Relaxed structures: I-42d AgGaSe2(103) on I-42d AgGaS2(103)

1 cell of AgGaSe2(103) on 1 of AgGaS2(103), with [010] along [010]; the film is strained by −4.1% and −4.6% in the plane and +5.0% along its normal. The learned potential PET-MAD placed the film on the substrate, for up to three pairs of terminations. DFT then relaxed up to 6 Å on each side of the interface, with the rest of the substrate held and the rest of the film rigid, and the same atoms of each slab alone.

The interface (32 Ag, 32 Ga, 32 S and 32 Se atoms), relaxed in r2SCAN+rVV10:
128
Lattice="5.7346 0 0 -2.8673 10.0291 0 0 0 64" pbc="T T F"
S -1.931 7.725 7.16
S 4.299 3.574 7.613
Ag -0.136 9.101 7.812
Ag -0.536 5.861 8.105
Ga -0.428 2.175 8.867
S 4.551 0.061 8.978
Ga 2.922 8.092 9.154
Ag 3.073 4.343 9.697
S 1.432 6.39 9.665
S 1.231 2.534 10.332
Ag 2.741 0.529 10.768
S -1.472 8.451 10.996
Ga 0.03 6.783 11.425
S -1.25 4.914 11.79
Ga -0.002 3.056 12.198
S 4.301 1.329 12.66
Ag 2.867 9.28 12.917
S 1.216 7.387 13.285
Ag 2.867 5.495 13.654
S 1.434 3.416 13.911
Ga 2.867 1.71 14.391
S -1.216 9.846 14.76
Ga 0 7.954 15.128
S -1.434 6.248 15.608
Ag 0 4.169 15.865
S 4.084 2.277 16.234
Ag 0 0.384 16.602
S 1.434 8.334 16.859
Ga 2.867 6.628 17.34
S 1.651 4.736 17.708
Ga 2.867 2.843 18.077
S 1.434 1.137 18.557
Ag 0 9.088 18.814
S -1.651 7.195 19.182
Ag 0 5.303 19.551
S 4.301 3.224 19.808
Ga 0 1.518 20.288
S 1.651 9.654 20.657
Ga 2.867 7.762 21.025
S 1.434 6.056 21.506
Ag 2.867 3.977 21.762
S 1.216 2.084 22.131
Ag 2.867 0.192 22.5
S -1.434 8.142 22.756
Ga 0 6.436 23.237
S -1.216 4.544 23.605
Ga 0 2.651 23.974
S 4.301 0.945 24.454
Ag 2.867 8.896 24.711
S 1.22 7.007 25.072
Ag 2.876 5.121 25.455
S 1.44 3.043 25.7
Ga 2.866 1.328 26.182
S -1.229 9.476 26.564
Ga 0.005 7.587 26.907
S -1.415 5.876 27.404
Ag -0.038 3.759 27.621
S 4.065 1.884 28.045
Ag 0.057 0.066 28.461
S 1.488 7.986 28.592
Ga 2.874 6.253 29.128
S 1.631 4.373 29.446
Ga 2.85 2.498 29.88
S 1.453 0.789 30.439
Ag 0.035 8.763 30.452
Se -1.595 6.813 31.086
Ag 0.292 5.044 31.442
Se 4.376 2.976 31.663
Ga 0.03 1.114 32.205
Se 1.544 9.222 32.568
Ga 2.909 7.327 33.094
Se 1.525 5.475 33.672
Ag 3.065 3.3 33.829
Se 1.175 1.602 34.274
Ag 0.236 9.947 34.663
Se -1.348 7.813 34.93
Ga 0.032 5.95 35.5
Se 4.41 4.028 35.92
Ga 0.008 2.098 36.327
Se 4.33 0.264 36.892
Ag 3.052 8.231 37.089
Se 1.247 6.413 37.544
Ag 3.025 4.583 38.016
Se 1.463 2.502 38.202
Ga 2.918 0.716 38.789
Se -1.309 8.838 39.195
Ga 0.048 6.923 39.577
Se -1.405 5.135 40.164
Ag 0.185 3.072 40.361
Se 4.114 1.254 40.816
Ag 3.025 9.454 41.287
Se 1.463 7.373 41.473
Ga 2.918 5.587 42.06
Se 1.559 3.68 42.467
Ga 2.915 1.765 42.849
Se -1.405 10.005 43.435
Ag 0.185 7.943 43.632
Se -1.621 6.125 44.087
Ag 0.157 4.295 44.559
Se 4.33 2.214 44.745
Ga 0.05 0.428 45.332
Se 1.559 8.55 45.738
Ga 2.915 6.635 46.12
Se 1.463 4.847 46.707
Ag 3.052 2.784 46.904
Se 1.247 0.967 47.358
Ag 0.157 9.166 47.83
Se -1.404 7.085 48.016
Ga 0.05 5.299 48.603
Se 4.426 3.392 49.009
Ga 0.048 1.477 49.391
Se 1.463 9.718 49.978
Ag 3.052 7.655 50.175
Se 1.247 5.838 50.63
Ag 2.961 3.951 51.078
Se 1.419 1.871 51.368
Ga 2.923 0.076 51.869
Se -1.374 8.234 52.322
Ga 0.039 6.37 52.683
Se 4.464 4.367 53.133
Se 4.215 0.491 53.847
Ag 0.359 2.379 53.756
Ga 2.574 4.633 54.509
Se 1.397 6.641 54.641
Ag 3.225 8.697 54.694
Ga 2.517 0.7 55.508
Se 1.725 2.951 55.915
Se -1.203 9.153 56.84

The strained slab of I-42d AgGaSe2(103) alone (16 Ag, 16 Ga and 32 Se atoms), relaxed in r2SCAN+rVV10:
64
Lattice="5.7346 0 0 -2.8673 10.0291 0 0 0 40.32" pbc="T T F"
Se 3.637 6.895 7.114
Se 4.365 2.85 7.546
Ag -0.163 8.261 7.774
Ag -0.444 5.221 8.236
Ga -0.391 1.475 9.054
Se 1.582 9.316 9.182
Ga 2.94 7.287 9.325
Ag 3.366 3.486 9.845
Se 1.481 5.453 9.949
Se 1.298 1.791 10.676
Ag -0.013 9.811 11.207
Se -1.432 7.654 11.303
Ga 0.072 5.88 11.864
Se 4.361 3.995 12.237
Ga 0.015 2.109 12.706
Se 4.33 0.264 13.263
Ag 3.052 8.231 13.46
Se 1.247 6.413 13.915
Ag 3.025 4.583 14.386
Se 1.463 2.502 14.573
Ga 2.918 0.716 15.16
Se -1.309 8.838 15.566
Ga 0.048 6.923 15.948
Se -1.405 5.135 16.535
Ag 0.185 3.072 16.732
Se 4.114 1.254 17.186
Ag 3.025 9.454 17.658
Se 1.463 7.373 17.844
Ga 2.918 5.587 18.431
Se 1.559 3.68 18.837
Ga 2.915 1.765 19.219
Se -1.405 10.005 19.806
Ag 0.185 7.943 20.003
Se -1.621 6.125 20.458
Ag 0.157 4.295 20.929
Se 4.33 2.214 21.116
Ga 0.05 0.428 21.703
Se 1.559 8.55 22.109
Ga 2.915 6.635 22.491
Se 1.463 4.847 23.078
Ag 3.052 2.784 23.275
Se 1.247 0.967 23.73
Ag 0.157 9.166 24.201
Se -1.404 7.085 24.387
Ga 0.05 5.299 24.974
Se 4.426 3.392 25.38
Ga 0.048 1.477 25.762
Se 1.463 9.718 26.349
Ag 3.052 7.655 26.546
Se 1.247 5.838 27.001
Ag 2.961 3.951 27.449
Se 1.419 1.871 27.739
Ga 2.923 0.076 28.24
Se -1.374 8.234 28.693
Ga 0.039 6.37 29.054
Se 4.464 4.367 29.504
Ag 0.359 2.379 30.127
Se 4.215 0.491 30.218
Ga 2.574 4.633 30.88
Se 1.397 6.641 31.012
Ag 3.225 8.697 31.065
Ga 2.517 0.7 31.879
Se 1.725 2.951 32.286
Se -1.203 9.153 33.211

The interface (32 Ag, 32 Ga, 32 S and 32 Se atoms), relaxed in r2SCAN+rVV10:
128
Lattice="5.7346 0 0 -2.8673 10.0291 0 0 0 64" pbc="T T F"
S 1.3 8.575 7.133
S 1.661 5.073 8.177
Ga 2.36 7.239 8.364
S 1.489 1.527 9.25
Ag 0.331 9.498 9.176
Ga 2.561 3.453 9.376
S -1.69 7.66 9.812
Ag 0.069 5.848 10.041
S 4.456 3.687 10.507
Ga 0.022 1.808 10.95
S 1.602 10.019 11.335
Ga 2.886 8.153 11.697
S 1.425 6.441 12.152
Ag 2.858 4.349 12.392
S 1.218 2.457 12.809
Ag 2.867 0.576 13.175
S -1.434 8.527 13.432
Ga 0 6.82 13.912
S -1.216 4.928 14.281
Ga 0 3.035 14.649
S 4.301 1.329 15.13
Ag 2.867 9.28 15.387
S 1.216 7.387 15.755
Ag 2.867 5.495 16.124
S 1.434 3.416 16.381
Ga 2.867 1.71 16.861
S -1.216 9.846 17.229
Ga 0 7.954 17.598
S -1.434 6.248 18.078
Ag 0 4.169 18.335
S 4.084 2.277 18.704
Ag 0 0.384 19.072
S 1.434 8.334 19.329
Ga 2.867 6.628 19.809
S 1.651 4.736 20.178
Ga 2.867 2.843 20.547
S 1.434 1.137 21.027
Ag 0 9.088 21.284
S -1.651 7.195 21.652
Ag 0 5.303 22.021
S 4.301 3.224 22.278
Ga 0 1.518 22.758
S 1.651 9.654 23.126
Ga 2.867 7.762 23.495
S 1.434 6.056 23.975
Ag 2.867 3.977 24.232
S 1.216 2.084 24.601
Ag 2.867 0.192 24.969
S -1.434 8.142 25.226
Ga -0.005 6.431 25.701
S -1.232 4.552 26.086
Ga -0.001 2.667 26.435
S 4.308 0.959 26.934
Ag 2.822 8.877 27.14
S 1.195 6.993 27.554
Ag 2.907 5.164 27.977
S 1.466 3.067 28.137
Ga 2.856 1.329 28.654
S -1.25 9.476 28.978
Ga -0.021 7.593 29.392
S -1.383 5.85 29.941
Ag -0.063 3.66 30.017
S 4.008 1.878 30.554
Ag 0.178 0.293 30.861
Se 1.543 8.106 31.127
Ga 2.9 6.218 31.664
Se 1.526 4.302 32.029
Ga 2.886 2.392 32.496
Se 1.509 0.531 33.076
Ag 0.172 8.389 33.258
Se -1.686 6.673 33.738
Ag 0.278 5.027 34.175
Se 4.405 2.882 34.298
Ga 0.029 1.015 34.91
Se 1.525 9.136 35.345
Ga 2.863 7.213 35.764
Se 1.516 5.353 36.388
Ag 3.119 3.216 36.483
Se 1.215 1.515 36.963
Ag 0.145 9.713 37.442
Se -1.416 7.632 37.629
Ga 0.038 5.846 38.215
Se 4.414 3.939 38.622
Ga 0.035 2.024 39.004
Se 4.318 0.236 39.59
Ag 3.04 8.203 39.788
Se 1.234 6.385 40.242
Ag 3.012 4.555 40.714
Se 1.451 2.474 40.9
Ga 2.905 0.688 41.487
Se -1.321 8.81 41.893
Ga 0.035 6.895 42.275
Se -1.417 5.106 42.862
Ag 0.173 3.044 43.059
Se 4.102 1.226 43.514
Ag 3.012 9.426 43.985
Se 1.451 7.345 44.172
Ga 2.905 5.559 44.758
Se 1.546 3.652 45.165
Ga 2.903 1.737 45.547
Se -1.417 9.977 46.133
Ag 0.173 7.915 46.331
Se -1.633 6.097 46.785
Ag 0.145 4.267 47.257
Se 4.318 2.186 47.443
Ga 0.038 0.4 48.03
Se 1.546 8.522 48.436
Ga 2.903 6.607 48.818
Se 1.45 4.819 49.405
Ag 3.04 2.756 49.602
Se 1.234 0.939 50.057
Ag 0.145 9.138 50.528
Se -1.416 7.057 50.715
Ga 0.038 5.271 51.301
Se 4.378 3.375 51.749
Ga 0.065 1.475 52.109
Se 1.426 9.729 52.667
Ag 2.898 7.609 52.789
Se 1.312 5.608 53.317
Se 1.481 1.91 54.015
Ag 3.341 3.897 54.116
Ga 2.942 0.086 54.652
Se -1.278 8.081 54.832
Ga -0.4 5.888 54.924
Ag -0.423 2.14 55.745
Ag 2.683 9.121 56.225
Se 4.362 4.507 56.434
Se 3.636 0.492 56.867

The strained slab of I-42d AgGaSe2(103) alone (16 Ag, 16 Ga and 32 Se atoms), relaxed in r2SCAN+rVV10:
64
Lattice="5.7346 0 0 -2.8673 10.0291 0 0 0 40.32" pbc="T T F"
Se 1.563 8.171 7.112
Se 1.706 4.367 8.038
Ga 2.459 6.627 8.455
Se 1.381 0.688 9.311
Ag 0.361 8.712 9.275
Ga 2.556 2.701 9.451
Se -1.555 6.846 10.091
Ag 0.342 4.98 10.167
Se 4.45 2.965 10.806
Ga 0.014 0.947 11.27
Se 1.47 9.112 11.647
Ga 2.905 7.23 12.087
Se 1.397 5.439 12.581
Ag 2.973 3.366 12.884
Se 1.211 1.504 13.306
Ag 0.145 9.713 13.785
Se -1.416 7.632 13.972
Ga 0.038 5.846 14.558
Se 4.414 3.939 14.965
Ga 0.035 2.024 15.347
Se 4.318 0.236 15.934
Ag 3.04 8.203 16.131
Se 1.234 6.385 16.585
Ag 3.012 4.555 17.057
Se 1.451 2.474 17.243
Ga 2.905 0.688 17.83
Se -1.321 8.81 18.236
Ga 0.035 6.895 18.618
Se -1.417 5.106 19.205
Ag 0.173 3.044 19.402
Se 4.102 1.226 19.857
Ag 3.012 9.426 20.328
Se 1.451 7.345 20.515
Ga 2.905 5.559 21.102
Se 1.546 3.652 21.508
Ga 2.903 1.737 21.89
Se -1.417 9.977 22.477
Ag 0.173 7.915 22.674
Se -1.633 6.097 23.128
Ag 0.145 4.267 23.6
Se 4.318 2.186 23.786
Ga 0.038 0.4 24.373
Se 1.546 8.522 24.779
Ga 2.903 6.607 25.161
Se 1.45 4.819 25.748
Ag 3.04 2.756 25.945
Se 1.234 0.939 26.4
Ag 0.145 9.138 26.871
Se -1.416 7.057 27.057
Ga 0.038 5.271 27.644
Se 4.378 3.375 28.092
Ga 0.065 1.475 28.452
Se 1.426 9.729 29.01
Ag 2.898 7.609 29.132
Se 1.312 5.608 29.66
Se 1.481 1.91 30.358
Ag 3.341 3.897 30.459
Ga 2.942 0.086 30.995
Se -1.278 8.081 31.175
Ga -0.4 5.888 31.267
Ag -0.423 2.14 32.088
Ag 2.683 9.121 32.568
Se 4.362 4.507 32.777
Se 3.636 0.492 33.21

The interface (32 Ag, 32 Ga, 32 S and 32 Se atoms), relaxed in r2SCAN+rVV10:
128
Lattice="5.7346 0 0 -2.8673 10.0291 0 0 0 64" pbc="T T F"
S -1.931 7.725 7.378
S 4.299 3.574 7.831
Ag -0.136 9.101 8.03
Ag -0.536 5.861 8.323
Ga -0.428 2.175 9.084
S 4.551 0.061 9.196
Ga 2.922 8.092 9.372
Ag 3.073 4.343 9.915
S 1.432 6.39 9.883
S 1.231 2.534 10.55
Ag 2.741 0.529 10.986
S -1.472 8.451 11.213
Ga 0.03 6.783 11.643
S -1.25 4.914 12.008
Ga -0.002 3.056 12.416
S 4.301 1.329 12.878
Ag 2.867 9.28 13.135
S 1.216 7.387 13.503
Ag 2.867 5.495 13.872
S 1.434 3.416 14.129
Ga 2.867 1.71 14.609
S -1.216 9.846 14.977
Ga 0 7.954 15.346
S -1.434 6.248 15.826
Ag 0 4.169 16.083
S 4.084 2.277 16.452
Ag 0 0.384 16.82
S 1.434 8.334 17.077
Ga 2.867 6.628 17.557
S 1.651 4.736 17.926
Ga 2.867 2.843 18.294
S 1.434 1.137 18.775
Ag 0 9.088 19.032
S -1.651 7.195 19.4
Ag 0 5.303 19.769
S 4.301 3.224 20.026
Ga 0 1.518 20.506
S 1.651 9.654 20.875
Ga 2.867 7.762 21.243
S 1.434 6.056 21.723
Ag 2.867 3.977 21.98
S 1.216 2.084 22.349
Ag 2.867 0.192 22.717
S -1.434 8.142 22.974
Ga 0 6.436 23.454
S -1.216 4.544 23.823
Ga 0 2.651 24.192
S 4.301 0.945 24.672
Ag 2.867 8.896 24.929
S 1.216 7.03 25.282
Ag 2.763 5.075 25.552
S 1.408 3.007 25.951
Ga 2.859 1.301 26.403
S -1.216 9.448 26.795
Ga 0.04 7.567 27.171
S -1.443 5.827 27.447
Ag 0.01 3.807 27.895
S 4.031 1.965 28.264
Ag 5.669 0.025 28.629
S 1.441 7.952 28.919
Ga 2.963 6.326 29.218
S 1.597 4.434 29.796
Ga 2.749 2.408 30.089
S 1.472 0.635 30.556
Se -1.263 6.972 30.946
Ga -0.004 5.043 31.457
Se 4.436 3.004 31.812
Ga 0.132 1.027 32.333
Se 1.358 9.36 32.598
Ag 2.922 7.295 32.987
Se 1.242 5.364 33.483
Ag 3.07 3.574 33.94
Se 1.459 1.537 34.249
Ga 0.094 9.727 34.604
Se -1.312 7.834 35.066
Ga 0.035 5.928 35.5
Se 4.376 4.084 36.089
Ag 0.122 1.942 36.391
Se 4.087 0.128 36.718
Ag 3.058 8.39 37.198
Se 1.497 6.309 37.384
Ga 2.951 4.523 37.971
Se 1.592 2.616 38.377
Ga 2.948 0.701 38.759
Se -1.371 8.942 39.346
Ag 0.218 6.879 39.543
Se 4.147 5.061 39.998
Ag 0.191 3.232 40.469
Se 4.364 1.151 40.655
Ga 2.951 9.394 41.242
Se 1.592 7.487 41.649
Ga 2.948 5.572 42.031
Se 1.496 3.783 42.617
Ag 3.086 1.721 42.814
Se -1.587 9.932 43.269
Ag 0.191 8.102 43.741
Se -1.371 6.021 43.927
Ga 0.084 4.236 44.514
Se 4.459 2.328 44.92
Ga 0.081 0.413 45.302
Se 1.496 8.654 45.889
Ag 3.086 6.592 46.086
Se 1.28 4.774 46.541
Ag 3.058 2.944 47.012
Se 1.497 0.863 47.198
Ga 0.084 9.106 47.785
Se -1.275 7.199 48.191
Ga 0.081 5.284 48.574
Se 4.363 3.496 49.16
Ag 0.218 1.433 49.357
Se 1.28 9.645 49.812
Ag 3.058 7.815 50.283
Se 1.497 5.734 50.47
Ga 2.951 3.948 51.057
Se 1.556 2.051 51.504
Ga 2.978 0.152 51.864
Se -1.396 8.406 52.422
Ag 0.076 6.285 52.545
Se 4.225 4.285 53.073
Se 4.394 0.587 53.771
Ag 0.519 2.574 53.871
Ga 2.988 8.791 54.407
Se 1.635 6.758 54.588
Ga 2.513 4.565 54.679
Ag 2.49 0.817 55.5
Ag -0.139 7.798 55.98
Se 1.54 3.184 56.189
Se -2.053 9.197 56.622
